Relaxed structures: Pna21 ZnGeN2(010) on Cmcm InPO4(011)

2 cells of ZnGeN2(010) on 1 of InPO4(011), with [100] along [100]; the film is strained by +0.8% and −2.0% in the plane and +0.7% along its normal. The learned potential PET-MAD placed the film on the substrate, for up to three pairs of terminations. DFT then relaxed up to 6 Å on each side of the interface, with the rest of the substrate held and the rest of the film rigid, and the same atoms of each slab alone.

The interface (24 Ge, 14 In, 48 N, 56 O, 14 P and 24 Zn atoms), relaxed in r2SCAN+rVV10:
180
Lattice="5.3292 0 0 0 10.4464 0 0 0 50.4" pbc="T T F"
O 5.328 4.18 6.571
O 1.257 1.244 6.731
O 4.07 1.232 6.727
O 0.009 9.505 6.791
P 0.001 0.572 7.278
In 2.669 2.312 7.787
P 0.001 4.443 8.014
In 0.004 7.877 7.955
O 5.325 5.956 8.443
O 1.295 3.84 8.737
O 4.036 3.837 8.739
O 5.327 0.655 8.81
O 1.402 8.657 9.349
O 2.662 6.526 9.404
O 3.932 8.653 9.35
O 2.663 1.143 9.513
P 2.665 7.945 9.931
In 2.667 4.654 10.308
In 0.001 9.955 10.488
P 2.664 1.433 10.988
O 2.662 2.891 11.389
O 2.664 8.177 11.417
O 1.401 0.749 11.609
O 3.929 0.75 11.607
O 1.279 5.571 11.855
O 4.051 5.573 11.853
O 5.327 3.448 11.999
O 0 8.592 12.069
P 0 4.889 12.468
In 0 1.637 13.014
In 2.665 6.86 13.014
P 0 8.831 13.561
O 0 5.129 13.96
O 0 10.268 14.032
O 1.273 8.14 14.151
O 4.056 8.14 14.151
O 1.392 2.559 14.457
O 3.937 2.559 14.457
O 2.665 0.432 14.576
O 2.665 5.571 14.648
P 2.665 1.868 15.047
In 0 3.839 15.594
In 2.665 9.063 15.594
P 2.665 5.811 16.141
O 2.665 2.108 16.539
O 2.665 7.247 16.611
O 1.392 5.119 16.731
O 3.937 5.119 16.731
O 1.273 9.985 17.036
O 4.056 9.985 17.036
O 0 2.55 17.228
O 0 7.858 17.156
P 0 9.294 17.626
In 2.665 0.819 18.173
In 0 6.042 18.173
P 0 2.79 18.72
O 0.001 9.562 19.108
O 5.317 4.225 19.189
O 1.269 2.083 19.328
O 4.063 2.079 19.322
O 3.874 6.89 19.615
O 2.642 4.711 19.73
O 1.351 6.871 19.699
O 2.696 9.972 19.794
P 2.629 6.146 20.243
In 5.15 8.307 20.702
In 2.692 2.95 20.821
P 2.448 10.155 21.281
O 2.701 6.234 21.745
O 1.065 9.708 21.708
O 2.754 1.11 21.839
O 3.558 9.27 21.994
O 5.276 7.119 22.305
O 1.373 3.502 22.438
O 4.154 3.677 22.358
P 0.06 3.117 23.15
O 5.227 1.616 23.369
In 2.989 5.143 23.528
In 4.195 10.261 23.745
P 0.205 7.228 23.782
O 1.415 6.424 24.115
O 0.398 8.79 24.251
O 0.047 3.976 24.442
O 4.237 6.756 24.467
N 2.857 4.526 25.614
N 3.076 9.947 25.554
Ge 1.192 3.914 25.937
Ge 1.442 9.152 25.932
Zn 2.919 1.369 26.132
N 1.167 2.117 26.068
Zn 3.106 6.456 26.116
N 1.502 7.477 26.419
N 0.504 9.991 27.305
Zn 3.865 4.016 27.385
N 0.413 4.76 27.38
Zn 3.99 9.198 27.436
Ge 0.4 1.393 27.522
Ge 0.483 6.624 27.612
N 3.984 1.984 27.652
N 4.072 7.204 27.699
N 1.303 1.928 29.067
Zn 1.24 3.98 29.106
Zn 1.27 9.182 29.105
Ge 3.062 1.373 29.16
N 3.14 4.725 29.193
Ge 3.107 6.598 29.18
N 1.349 7.141 29.17
N 3.165 9.948 29.179
N 3.827 2.114 30.657
Ge 3.891 3.978 30.724
N 3.854 7.339 30.685
Ge 3.897 9.197 30.732
Zn 0.377 1.354 30.765
N 0.323 4.543 30.835
Zn 0.386 6.564 30.797
N 0.323 9.766 30.835
N 2.986 4.544 32.256
N 2.986 9.767 32.256
Zn 3.05 1.363 32.355
Ge 1.228 3.974 32.357
Zn 3.05 6.586 32.355
Ge 1.228 9.197 32.357
N 1.164 2.109 32.452
N 1.164 7.332 32.452
N 0.478 4.72 33.874
N 0.478 9.943 33.874
Ge 0.416 1.359 33.969
Zn 3.922 3.968 33.973
Ge 0.416 6.582 33.969
Zn 3.922 9.191 33.973
N 3.989 1.93 34.071
N 3.989 7.153 34.071
N 1.325 1.929 35.489
N 1.325 7.153 35.489
Ge 3.08 1.358 35.592
Zn 1.258 3.968 35.586
Ge 3.08 6.581 35.592
Zn 1.258 9.191 35.586
N 3.143 4.718 35.684
N 3.143 9.941 35.684
N 3.829 2.109 37.108
N 3.829 7.332 37.108
Zn 0.385 1.362 37.205
Ge 3.894 3.974 37.202
Zn 0.385 6.585 37.205
Ge 3.894 9.198 37.202
N 0.323 4.543 37.301
N 0.323 9.766 37.301
N 2.986 4.544 38.722
N 2.986 9.767 38.722
Zn 3.05 1.363 38.821
Ge 1.228 3.974 38.823
Zn 3.05 6.586 38.821
Ge 1.228 9.197 38.823
N 1.164 2.109 38.917
N 1.164 7.332 38.917
N 0.484 4.713 40.346
N 0.484 9.937 40.346
Ge 0.415 1.354 40.424
Zn 3.927 3.965 40.398
Ge 0.415 6.577 40.424
Zn 3.927 9.188 40.398
N 3.985 1.927 40.528
N 3.985 7.15 40.528
N 1.322 1.925 41.955
N 1.322 7.148 41.955
Ge 3.073 1.373 42.066
Zn 1.29 3.956 42.108
Ge 3.073 6.597 42.066
Zn 1.29 9.179 42.108
N 3.125 4.729 42.16
N 3.125 9.953 42.16
Ge 4.178 3.871 43.386
Ge 4.178 9.095 43.386
Zn 0.273 1.194 43.528
N 3.872 2.121 43.545
Zn 0.273 6.417 43.528
N 3.872 7.344 43.545
N 0.4 4.548 43.837
N 0.4 9.772 43.837

The strained slab of Pna21 ZnGeN2(010) alone (24 Ge, 48 N and 24 Zn atoms), relaxed in r2SCAN+rVV10:
96
Lattice="5.3292 0 0 0 10.4464 0 0 0 32" pbc="T T F"
N 3.082 4.533 6.943
N 3.082 9.756 6.942
Zn 2.958 1.186 7.248
N 1.221 2.112 7.243
Zn 2.958 6.409 7.248
N 1.22 7.336 7.243
Ge 1.518 3.867 7.378
Ge 1.518 9.09 7.378
N 0.47 4.719 8.627
N 0.47 9.942 8.627
Ge 0.417 1.362 8.714
Zn 3.961 3.95 8.669
Ge 0.417 6.585 8.714
Zn 3.961 9.173 8.669
N 3.996 1.925 8.828
N 3.996 7.148 8.828
N 1.325 1.917 10.259
N 1.325 7.14 10.259
Ge 3.086 1.347 10.354
Zn 1.27 3.954 10.369
N 3.155 4.707 10.433
Ge 3.086 6.57 10.354
Zn 1.27 9.177 10.369
N 3.155 9.93 10.433
N 3.836 2.1 11.867
N 3.836 7.323 11.867
Zn 0.391 1.348 11.965
Ge 3.897 3.963 11.952
Zn 0.391 6.571 11.965
Ge 3.897 9.186 11.952
N 0.327 4.534 12.054
N 0.327 9.757 12.054
N 2.99 4.535 13.475
N 2.99 9.758 13.475
Zn 3.054 1.354 13.574
Ge 1.232 3.965 13.576
Zn 3.054 6.577 13.574
Ge 1.232 9.188 13.576
N 1.168 2.1 13.67
N 1.168 7.323 13.67
N 0.482 4.711 15.092
N 0.482 9.934 15.092
Ge 0.42 1.35 15.187
Zn 3.926 3.958 15.192
Ge 0.42 6.573 15.187
Zn 3.926 9.182 15.192
N 3.993 1.921 15.29
N 3.993 7.144 15.29
N 1.329 1.92 16.708
N 1.329 7.144 16.708
Ge 3.085 1.349 16.81
Zn 1.262 3.959 16.804
Ge 3.085 6.572 16.81
Zn 1.262 9.182 16.804
N 3.147 4.709 16.903
N 3.147 9.932 16.903
N 3.833 2.1 18.327
N 3.833 7.323 18.327
Zn 0.389 1.353 18.424
Ge 3.898 3.965 18.421
Zn 0.389 6.576 18.424
Ge 3.898 9.188 18.421
N 0.327 4.534 18.52
N 0.327 9.757 18.52
N 2.99 4.535 19.941
N 2.99 9.758 19.941
Zn 3.054 1.354 20.04
Ge 1.232 3.965 20.041
Zn 3.054 6.577 20.04
Ge 1.232 9.188 20.041
N 1.168 2.1 20.136
N 1.168 7.323 20.136
Ge 0.419 1.345 21.642
Zn 3.932 3.956 21.617
N 0.488 4.704 21.565
Ge 0.419 6.568 21.642
Zn 3.932 9.179 21.617
N 0.488 9.927 21.565
N 3.989 1.918 21.747
N 3.989 7.141 21.747
N 1.326 1.916 23.173
N 1.326 7.139 23.173
Ge 3.077 1.364 23.285
Zn 1.294 3.947 23.327
Ge 3.077 6.588 23.285
Zn 1.294 9.17 23.327
N 3.129 4.72 23.378
N 3.129 9.944 23.378
Ge 4.182 3.862 24.605
Ge 4.182 9.085 24.605
Zn 0.277 1.184 24.747
Zn 0.277 6.408 24.747
N 3.876 2.112 24.763
N 3.876 7.335 24.763
N 0.404 4.539 25.056
N 0.404 9.763 25.056

The interface (24 Ge, 14 In, 48 N, 56 O, 14 P and 24 Zn atoms), relaxed in r2SCAN+rVV10:
180
Lattice="5.3292 0 0 0 10.4464 0 0 0 50.4" pbc="T T F"
O 5.328 4.18 6.622
O 1.257 1.244 6.782
O 4.07 1.232 6.778
O 0.009 9.505 6.843
P 0.001 0.572 7.329
In 2.669 2.312 7.839
In 0.004 7.877 8.007
P 0.001 4.443 8.066
O 5.325 5.956 8.495
O 1.295 3.84 8.789
O 4.036 3.837 8.791
O 5.327 0.655 8.861
O 1.402 8.657 9.401
O 3.932 8.653 9.402
O 2.662 6.526 9.456
O 2.663 1.143 9.564
P 2.665 7.945 9.982
In 2.667 4.654 10.359
In 0.001 9.955 10.54
P 2.664 1.433 11.039
O 2.662 2.891 11.44
O 2.664 8.177 11.469
O 1.401 0.749 11.661
O 3.929 0.75 11.659
O 1.279 5.571 11.906
O 4.051 5.573 11.905
O 5.327 3.448 12.051
O 0 8.592 12.121
P 0 4.889 12.519
In 0 1.637 13.066
In 2.665 6.86 13.066
P 0 8.831 13.613
O 0 5.129 14.011
O 0 10.268 14.083
O 1.273 8.14 14.203
O 4.056 8.14 14.203
O 1.392 2.559 14.508
O 3.937 2.559 14.508
O 2.665 0.432 14.628
O 2.665 5.571 14.7
P 2.665 1.868 15.098
In 0 3.839 15.645
In 2.665 9.063 15.645
P 2.665 5.811 16.192
O 2.665 2.108 16.591
O 2.665 7.247 16.663
O 1.392 5.119 16.782
O 3.937 5.119 16.782
O 1.273 9.985 17.087
O 4.056 9.985 17.087
O 0 7.858 17.207
O 0 2.55 17.279
P 0 9.294 17.678
In 2.665 0.819 18.225
In 0 6.042 18.225
P 0 2.79 18.771
O 5.306 4.227 19.239
O 5.322 9.562 19.162
O 1.276 2.098 19.376
O 4.065 2.075 19.371
O 1.36 6.893 19.729
O 3.879 6.897 19.668
O 2.634 4.737 19.813
O 2.665 9.968 19.85
P 2.629 6.176 20.303
In 5.191 8.278 20.739
In 2.714 2.961 20.87
P 2.49 10.169 21.345
O 2.682 6.316 21.808
O 1.119 9.66 21.805
O 2.736 1.134 21.869
O 3.642 9.305 22.014
O 5.323 7.001 22.294
O 4.188 3.733 22.374
O 1.418 3.66 22.487
O 0.061 1.581 22.869
P 0.101 3.087 23.116
In 2.891 5.103 23.519
In 4.728 10.226 23.585
P 0.187 7.156 23.779
O 0.63 8.599 24.192
O 1.058 6.027 24.257
O 4.046 7.019 24.371
O 0.012 3.472 24.564
N 3.651 10.142 25.467
N 3.214 4.769 25.682
Zn 1.432 3.938 25.914
Zn 1.836 9.251 25.856
N 1.688 1.944 26.013
Ge 3.335 1.341 26.107
Ge 3.385 6.535 26.061
N 1.891 7.424 26.331
Zn 4.192 4.062 27.333
N 4.376 2.028 27.401
N 4.438 7.214 27.403
Zn 4.353 9.219 27.361
Ge 0.787 1.404 27.509
N 0.876 9.998 27.535
N 0.745 4.787 27.606
Ge 0.842 6.654 27.558
N 1.515 2.17 29.024
Zn 3.384 1.419 29.143
Ge 1.551 4.037 29.091
Zn 3.42 6.653 29.108
N 1.529 7.38 29.121
Ge 1.607 9.233 29.084
N 3.371 9.827 29.128
N 3.313 4.606 29.154
N 0.658 4.601 30.618
N 0.687 9.846 30.59
Zn 0.735 1.426 30.721
Ge 4.227 4.049 30.686
Ge 4.259 9.267 30.69
N 4.182 2.183 30.798
Zn 0.726 6.632 30.752
N 4.182 7.407 30.798
N 3.496 4.794 32.221
N 3.496 10.017 32.221
Ge 3.434 1.433 32.316
Zn 1.611 4.042 32.32
Ge 3.434 6.656 32.316
Zn 1.611 9.265 32.32
N 1.678 2.004 32.418
N 1.678 7.227 32.418
N 4.343 2.004 33.836
N 4.343 7.227 33.836
Ge 0.769 1.432 33.938
Zn 4.277 4.042 33.933
Ge 0.769 6.655 33.938
Zn 4.277 9.265 33.933
N 0.832 4.793 34.031
N 0.832 10.016 34.031
N 1.517 2.183 35.455
Ge 1.583 4.049 35.549
N 1.517 7.406 35.455
Ge 1.583 9.272 35.549
Zn 3.403 1.436 35.552
N 3.341 4.617 35.648
Zn 3.403 6.66 35.552
N 3.341 9.841 35.648
N 0.675 4.618 37.069
N 0.675 9.841 37.069
Zn 0.739 1.437 37.168
Ge 4.246 4.048 37.17
Zn 0.739 6.66 37.168
Ge 4.246 9.271 37.17
N 4.182 2.183 37.264
N 4.182 7.407 37.264
N 3.496 4.794 38.686
N 3.496 10.017 38.686
Ge 3.434 1.433 38.781
Zn 1.611 4.042 38.786
Ge 3.434 6.656 38.781
Zn 1.611 9.265 38.786
N 1.678 2.004 38.884
N 1.678 7.227 38.884
N 4.332 1.996 40.31
N 4.332 7.219 40.31
Ge 0.765 1.427 40.389
Zn 4.292 4.033 40.357
Ge 0.765 6.65 40.389
Zn 4.292 9.256 40.357
N 0.845 4.786 40.493
N 0.845 10.009 40.493
N 1.508 2.173 41.92
N 1.508 7.396 41.92
Ge 1.596 4.034 42.023
Ge 1.596 9.257 42.023
Zn 3.364 1.423 42.082
N 3.337 4.631 42.132
Zn 3.364 6.646 42.082
N 3.337 9.854 42.132
Ge 4.408 3.816 43.37
Ge 4.408 9.039 43.37
Zn 0.509 1.306 43.455
N 0.683 4.621 43.523
Zn 0.509 6.529 43.455
N 0.683 9.844 43.523
N 4.146 2.146 43.776
N 4.146 7.37 43.776

The strained slab of Pna21 ZnGeN2(010) alone (24 Ge, 48 N and 24 Zn atoms), relaxed in r2SCAN+rVV10:
96
Lattice="5.3292 0 0 0 10.4464 0 0 0 32" pbc="T T F"
N 3.526 4.743 6.975
N 3.526 9.966 6.975
N 1.667 2 7.227
N 1.667 7.223 7.227
Zn 1.819 3.916 7.274
Zn 1.819 9.139 7.274
Ge 3.278 1.2 7.357
Ge 3.278 6.423 7.357
N 4.344 2.008 8.62
N 4.344 7.231 8.62
Ge 0.756 1.412 8.721
Zn 4.313 4.024 8.653
Ge 0.756 6.635 8.721
Zn 4.313 9.247 8.653
N 0.837 4.777 8.835
N 0.837 10 8.835
N 1.506 2.164 10.257
N 1.506 7.388 10.257
Zn 3.387 1.414 10.377
Ge 1.59 4.028 10.354
N 3.35 4.6 10.434
Zn 3.387 6.637 10.376
Ge 1.59 9.251 10.354
N 3.35 9.823 10.434
N 0.679 4.605 11.869
N 0.679 9.828 11.869
Zn 0.74 1.417 11.962
Ge 4.251 4.036 11.956
Zn 0.74 6.64 11.962
Ge 4.251 9.259 11.956
N 4.185 2.172 12.054
N 4.185 7.395 12.054
N 3.499 4.783 13.476
N 3.499 10.006 13.476
Ge 3.437 1.422 13.571
Zn 1.614 4.03 13.575
Ge 3.437 6.645 13.571
Zn 1.614 9.254 13.575
N 1.681 1.992 13.673
N 1.681 7.216 13.673
N 4.346 1.992 15.091
N 4.346 7.215 15.091
Ge 0.772 1.421 15.194
Zn 4.28 4.031 15.188
Ge 0.772 6.644 15.194
Zn 4.28 9.254 15.188
N 0.835 4.781 15.286
N 0.835 10.004 15.286
N 1.52 2.172 16.71
N 1.52 7.395 16.71
Zn 3.406 1.425 16.807
Ge 1.586 4.037 16.804
Zn 3.406 6.648 16.807
Ge 1.586 9.26 16.804
N 3.344 4.606 16.903
N 3.344 9.829 16.903
N 0.678 4.607 18.324
N 0.678 9.83 18.324
Zn 0.742 1.425 18.423
Ge 4.249 4.037 18.425
Zn 0.742 6.649 18.423
Ge 4.249 9.26 18.425
N 4.185 2.172 18.519
N 4.185 7.395 18.519
N 3.499 4.783 19.942
N 3.499 10.006 19.942
Ge 3.437 1.422 20.037
Zn 1.614 4.03 20.041
Ge 3.437 6.645 20.037
Zn 1.614 9.254 20.041
N 1.681 1.992 20.139
N 1.681 7.216 20.139
Ge 0.768 1.415 21.645
N 4.335 1.984 21.566
Zn 4.295 4.022 21.613
Ge 0.768 6.639 21.645
N 4.335 7.207 21.566
Zn 4.295 9.245 21.613
N 0.848 4.774 21.749
N 0.848 9.998 21.749
N 1.511 2.162 23.175
N 1.511 7.385 23.175
Zn 3.367 1.411 23.337
Ge 1.599 4.022 23.278
Zn 3.367 6.635 23.337
Ge 1.599 9.245 23.278
N 3.34 4.62 23.387
N 3.34 9.843 23.387
Ge 4.411 3.804 24.625
Ge 4.411 9.027 24.625
Zn 0.512 1.294 24.71
Zn 0.512 6.518 24.71
N 0.686 4.609 24.778
N 0.686 9.832 24.778
N 4.149 2.135 25.031
N 4.149 7.358 25.031
